Relaxed structures from a DFT study of a 5-layer stack of WS2 in AbA CaC AcA CbC BcB stacking; sites lettered from the bottom, anions in capitals

They can include metastable forms, forms that only their symmetry keeps from distorting, and reference structures, such as a clean host or a free molecule. Many lattices were held, and may come from another functional.

A free-standing sheet (10 S and 5 W atoms), relaxed in r2SCAN+rVV10:
15
Lattice="2.7482 -1.5867 0 2.7482 1.5867 0 0 0 43" pbc="T T F"
S 0 0 7.426
W 1.832 0 8.991
S 0 0 10.555
S 3.664 0 13.682
W 0 0 15.246
S 3.664 0 16.812
S 0 0 19.937
W 3.664 0 21.502
S 0 0 23.067
S 3.664 0 26.184
W 1.832 0 27.748
S 3.664 0 29.313
S 1.832 0 32.447
W 3.664 0 34.013
S 1.832 0 35.577

A free-standing sheet (10 S and 5 W atoms), relaxed in rev-vdW-DF2:
15
Lattice="2.7455 -1.5851 0 2.7455 1.5851 0 0 0 43" pbc="T T F"
S 0 0 7.498
W 1.83 0 9.076
S 0 0 10.655
S 3.661 0 13.707
W 0 0 15.286
S 3.661 0 16.866
S 0 0 19.922
W 3.661 0 21.502
S 0 0 23.081
S 3.661 0 26.131
W 1.83 0 27.71
S 3.661 0 29.29
S 1.83 0 32.346
W 3.661 0 33.926
S 1.83 0 35.504

A free-standing sheet (10 S and 5 W atoms), relaxed in optB86b-vdW:
15
Lattice="2.7439 -1.5842 0 2.7439 1.5842 0 0 0 43" pbc="T T F"
S 0 0 7.46
W 1.829 0 9.04
S 0 0 10.619
S 3.659 0 13.687
W 0 0 15.267
S 3.659 0 16.847
S 0 0 19.922
W 3.659 0 21.502
S 0 0 23.082
S 3.659 0 26.148
W 1.829 0 27.728
S 3.659 0 29.308
S 1.829 0 32.383
W 3.659 0 33.964
S 1.829 0 35.543

A free-standing sheet (10 S and 5 W atoms), relaxed in LDA:
15
Lattice="2.7114 -1.5654 0 2.7114 1.5654 0 0 0 43" pbc="T T F"
S 0 0 7.782
W 1.808 0 9.347
S 0 0 10.913
S 3.615 0 13.851
W 0 0 15.417
S 3.615 0 16.984
S 0 0 19.936
W 3.615 0 21.503
S 0 0 23.069
S 3.615 0 26.01
W 1.808 0 27.576
S 3.615 0 29.143
S 1.808 0 32.09
W 3.615 0 33.657
S 1.808 0 35.222
